Relaxed surfaces of CuGe2As3 (Cc)

Miller indices refer to the conventional cell with roughly a = 6.9 Å, b = 12.1 Å, c = 7.0 Å, beta = 109.4°. A slab's termination, or an adsorbate's site, needn't be the most stable one. Unless it was free, the lattice is the bulk crystal's, which may come from another functional.

A (101) slab with H added as an adsorbate (30 As, 10 Cu, 20 Ge and 1 H atoms), relaxed in r2SCAN with the first 32 atoms held:
61
Lattice="11.1693 0 0 0 11.8905 0 0 0 22.2388" pbc="T T F"
As 7.202 0.876 5.335
As 1.618 5.069 5.335
As 7.098 8.801 5.84
As 1.513 9.034 5.84
As 1.58 1.047 5.943
As 7.165 4.898 5.943
Cu 0.55 6.917 6.288
Cu 6.135 10.919 6.288
Ge 6.208 2.631 6.435
Ge 0.624 3.314 6.435
Ge 5.922 6.886 6.7
Ge 0.337 10.95 6.7
Cu 8.066 1.136 7.591
Cu 2.482 4.81 7.591
As 9.933 6.981 7.803
As 4.348 10.855 7.803
As 9.814 2.94 7.857
As 4.23 3.005 7.857
Ge 2.831 8.884 7.854
Ge 8.416 8.952 7.854
Ge 2.89 0.95 8.012
Ge 8.475 4.996 8.012
As 3.961 6.709 7.974
As 9.546 11.126 7.974
As 7.075 0.972 9.79
As 1.49 4.973 9.79
Cu 5.608 6.938 9.816
Cu 0.024 10.898 9.816
Ge 0.072 2.957 9.853
Ge 5.657 2.988 9.853
As 6.949 8.87 9.853
As 1.364 8.966 9.853
As 1.461 0.949 10.012
As 7.037 4.996 10.008
Ge 11.119 6.91 9.979
Ge 5.526 10.929 9.985
As 4.212 7.013 11.707
As 9.89 10.836 11.735
Ge 8.425 0.919 11.904
As 4.233 2.958 11.856
As 9.825 2.97 11.878
Ge 2.813 4.985 11.916
Ge 8.401 8.869 11.874
Ge 2.758 9.023 11.92
As 9.701 6.752 12
As 4.116 11.093 12.015
Cu 2.588 1.102 12.095
Cu 8.165 4.844 12.098
Ge 6.308 3.292 13.131
Ge 0.693 2.591 13.217
Cu 6.041 11.055 13.348
Cu 0.439 6.698 13.357
Ge 5.958 7.028 13.396
Ge 0.076 10.727 13.787
As 7.174 1.156 13.938
As 1.463 8.738 13.924
As 7.121 9.044 13.939
As 1.597 4.731 13.963
As 1.573 0.71 14.289
As 7.095 5.169 14.343
H 10.237 10.622 14.942

A (101) slab with H added as an adsorbate (30 As, 10 Cu, 20 Ge and 1 H atoms), relaxed in r2SCAN with the first 36 atoms held:
61
Lattice="11.1693 0 0 0 11.8905 0 0 0 22.2388" pbc="T T F"
As 1.515 0.779 5.4
As 7.1 5.166 5.4
As 7.177 1.17 5.785
As 1.592 4.775 5.785
As 1.544 8.764 5.8
As 7.128 9.072 5.8
Ge 5.979 7.036 6.324
Ge 0.394 10.8 6.324
Cu 0.457 6.764 6.416
Cu 6.041 11.072 6.416
Ge 0.723 2.646 6.628
Ge 6.308 3.299 6.628
Cu 2.528 1.077 7.689
Cu 8.113 4.868 7.689
Ge 8.403 0.955 7.824
Ge 2.819 4.991 7.824
As 9.712 6.735 7.767
As 4.127 11.101 7.767
As 4.22 2.948 7.885
As 9.805 2.997 7.885
Ge 8.393 8.823 7.859
Ge 2.808 9.013 7.859
As 4.243 6.994 8.026
As 9.828 10.842 8.026
As 1.394 0.924 9.79
As 6.978 5.021 9.79
Ge 11.137 6.923 9.8
Ge 5.552 10.913 9.8
As 7.075 0.972 9.949
Ge 0.072 2.957 9.886
Ge 5.657 2.988 9.886
As 1.49 4.973 9.949
Cu 5.608 6.938 9.923
As 6.949 8.87 9.885
As 1.364 8.966 9.885
Cu 0.024 10.898 9.923
Ge 8.483 4.999 11.731
Ge 2.837 0.941 11.766
As 3.953 6.744 11.759
As 9.734 11.132 11.786
As 9.824 2.934 11.889
As 4.222 2.98 11.882
As 9.926 7.009 11.928
Ge 2.779 8.9 11.928
Ge 8.448 9.04 11.881
As 4.322 10.857 11.924
Cu 8.147 1.08 12.119
Cu 2.519 4.8 12.142
Ge 5.925 6.909 13.022
Ge 6.228 2.613 13.275
Ge 0.632 3.291 13.334
Cu 6.126 10.904 13.416
Cu 0.534 7.001 13.451
Ge 0.125 10.979 13.656
As 7.156 4.901 13.787
As 1.636 1.069 13.883
As 7.128 8.808 13.897
As 1.592 9.047 14.004
As 7.244 0.848 14.354
As 1.598 5.115 14.352
H 10.481 11.061 14.964

A (101) slab with CH3 added as an adsorbate (30 As, 1 C, 10 Cu, 20 Ge and 3 H atoms), relaxed in r2SCAN with the first 32 atoms held:
64
Lattice="11.1693 0 0 0 11.8905 0 0 0 22.2388" pbc="T T F"
As 7.202 0.876 5.335
As 1.618 5.069 5.335
As 7.098 8.801 5.84
As 1.513 9.034 5.84
As 1.58 1.047 5.943
As 7.165 4.898 5.943
Cu 0.55 6.917 6.288
Cu 6.135 10.919 6.288
Ge 6.208 2.631 6.435
Ge 0.624 3.314 6.435
Ge 5.922 6.886 6.7
Ge 0.337 10.95 6.7
Cu 8.066 1.136 7.591
Cu 2.482 4.81 7.591
As 9.933 6.981 7.803
As 4.348 10.855 7.803
As 9.814 2.94 7.857
As 4.23 3.005 7.857
Ge 2.831 8.884 7.854
Ge 8.416 8.952 7.854
Ge 2.89 0.95 8.012
Ge 8.475 4.996 8.012
As 3.961 6.709 7.974
As 9.546 11.126 7.974
As 7.075 0.972 9.79
As 1.49 4.973 9.79
Cu 5.608 6.938 9.816
Cu 0.024 10.898 9.816
Ge 0.072 2.957 9.853
Ge 5.657 2.988 9.853
As 6.949 8.87 9.853
As 1.364 8.966 9.853
As 1.459 0.948 10.008
As 7.038 4.996 10.007
Ge 11.117 6.911 9.982
Ge 5.528 10.929 9.981
As 4.199 7.009 11.692
As 9.911 10.831 11.769
Ge 8.435 0.911 11.903
As 4.235 2.963 11.854
As 9.827 2.967 11.881
Ge 2.807 4.983 11.912
Ge 8.404 8.872 11.876
Ge 2.76 9.027 11.914
As 9.699 6.752 12.005
As 4.112 11.098 12.002
Cu 2.596 1.113 12.08
Cu 8.166 4.841 12.096
Ge 6.31 3.292 13.127
Ge 0.699 2.596 13.22
Cu 6.029 11.066 13.342
Cu 0.442 6.715 13.36
Ge 5.937 7.014 13.378
Ge 0.097 10.741 13.846
As 7.172 1.158 13.93
As 1.483 8.747 13.921
As 7.079 9.037 13.915
As 1.593 4.742 13.961
As 1.617 0.729 14.277
As 7.087 5.171 14.339
H 9.584 9.681 15.439
C 10.112 10.633 15.428
H 9.394 11.454 15.428
H 10.749 10.709 16.309

A (101) slab with CH3 added as an adsorbate (30 As, 1 C, 10 Cu, 20 Ge and 3 H atoms), relaxed in r2SCAN with the first 36 atoms held:
64
Lattice="11.1693 0 0 0 11.8905 0 0 0 22.2388" pbc="T T F"
As 1.515 0.779 5.4
As 7.1 5.166 5.4
As 7.177 1.17 5.785
As 1.592 4.775 5.785
As 1.544 8.764 5.8
As 7.128 9.072 5.8
Ge 5.979 7.036 6.324
Ge 0.394 10.8 6.324
Cu 0.457 6.764 6.416
Cu 6.041 11.072 6.416
Ge 0.723 2.646 6.628
Ge 6.308 3.299 6.628
Cu 2.528 1.077 7.689
Cu 8.113 4.868 7.689
Ge 8.403 0.955 7.824
Ge 2.819 4.991 7.824
As 9.712 6.735 7.767
As 4.127 11.101 7.767
As 4.22 2.948 7.885
As 9.805 2.997 7.885
Ge 8.393 8.823 7.859
Ge 2.808 9.013 7.859
As 4.243 6.994 8.026
As 9.828 10.842 8.026
As 1.394 0.924 9.79
As 6.978 5.021 9.79
Ge 11.137 6.923 9.8
Ge 5.552 10.913 9.8
As 7.075 0.972 9.949
Ge 0.072 2.957 9.886
Ge 5.657 2.988 9.886
As 1.49 4.973 9.949
Cu 5.608 6.938 9.923
As 6.949 8.87 9.885
As 1.364 8.966 9.885
Cu 0.024 10.898 9.923
Ge 8.485 4.997 11.73
As 3.948 6.739 11.748
Ge 2.837 0.94 11.762
As 9.746 11.13 11.805
As 9.823 2.929 11.889
As 4.211 2.985 11.868
As 9.923 7.01 11.93
Ge 2.787 8.899 11.916
Ge 8.449 9.043 11.882
As 4.322 10.858 11.921
Cu 8.143 1.074 12.126
Cu 2.511 4.796 12.142
Ge 5.917 6.899 13.008
Ge 6.208 2.634 13.266
Ge 0.634 3.282 13.332
Cu 6.109 10.901 13.428
Cu 0.519 6.998 13.467
Ge 0.124 10.968 13.696
As 7.151 4.903 13.782
As 1.643 1.065 13.876
As 7.107 8.8 13.882
As 1.608 9.036 13.987
As 7.196 0.865 14.351
As 1.594 5.109 14.354
H 9.607 10.203 15.436
C 10.324 11.023 15.406
H 9.795 0.079 15.504
H 11.035 10.913 16.224

A (101) slab (30 As, 10 Cu and 20 Ge atoms), relaxed in r2SCAN with the first 32 atoms held:
60
Lattice="11.1693 0 0 0 11.8905 0 0 0 22.2388" pbc="T T F"
As 7.202 0.876 5.335
As 1.618 5.069 5.335
As 7.098 8.801 5.84
As 1.513 9.034 5.84
As 1.58 1.047 5.943
As 7.165 4.898 5.943
Cu 0.55 6.917 6.288
Cu 6.135 10.919 6.288
Ge 6.208 2.631 6.435
Ge 0.624 3.314 6.435
Ge 5.922 6.886 6.7
Ge 0.337 10.95 6.7
Cu 8.066 1.136 7.591
Cu 2.482 4.81 7.591
As 9.933 6.981 7.803
As 4.348 10.855 7.803
As 9.814 2.94 7.857
As 4.23 3.005 7.857
Ge 2.831 8.884 7.854
Ge 8.416 8.952 7.854
Ge 2.89 0.95 8.012
Ge 8.475 4.996 8.012
As 3.961 6.709 7.974
As 9.546 11.126 7.974
As 7.075 0.972 9.79
As 1.49 4.973 9.79
Cu 5.608 6.938 9.816
Cu 0.024 10.898 9.816
Ge 0.072 2.957 9.853
Ge 5.657 2.988 9.853
As 6.949 8.87 9.853
As 1.364 8.966 9.853
As 1.446 0.949 10.012
As 7.03 4.996 10.011
Ge 11.113 6.907 9.981
Ge 5.526 10.929 9.986
As 4.248 6.999 11.715
As 9.833 10.846 11.714
Ge 8.407 0.96 11.915
As 4.235 2.955 11.867
As 9.821 2.996 11.866
Ge 2.823 4.993 11.916
Ge 8.391 8.83 11.88
Ge 2.798 9.012 11.886
As 9.706 6.741 12.014
As 4.118 11.099 12.018
Cu 2.559 1.101 12.11
Cu 8.14 4.858 12.11
Ge 0.728 2.654 13.143
Ge 6.314 3.296 13.135
Cu 0.466 6.776 13.343
Cu 6.05 11.065 13.34
Ge 5.981 7.032 13.42
Ge 0.387 10.81 13.43
As 7.138 9.065 13.946
As 7.189 1.163 13.963
As 1.603 4.787 13.963
As 1.547 8.78 13.953
As 1.509 0.783 14.37
As 7.089 5.164 14.373
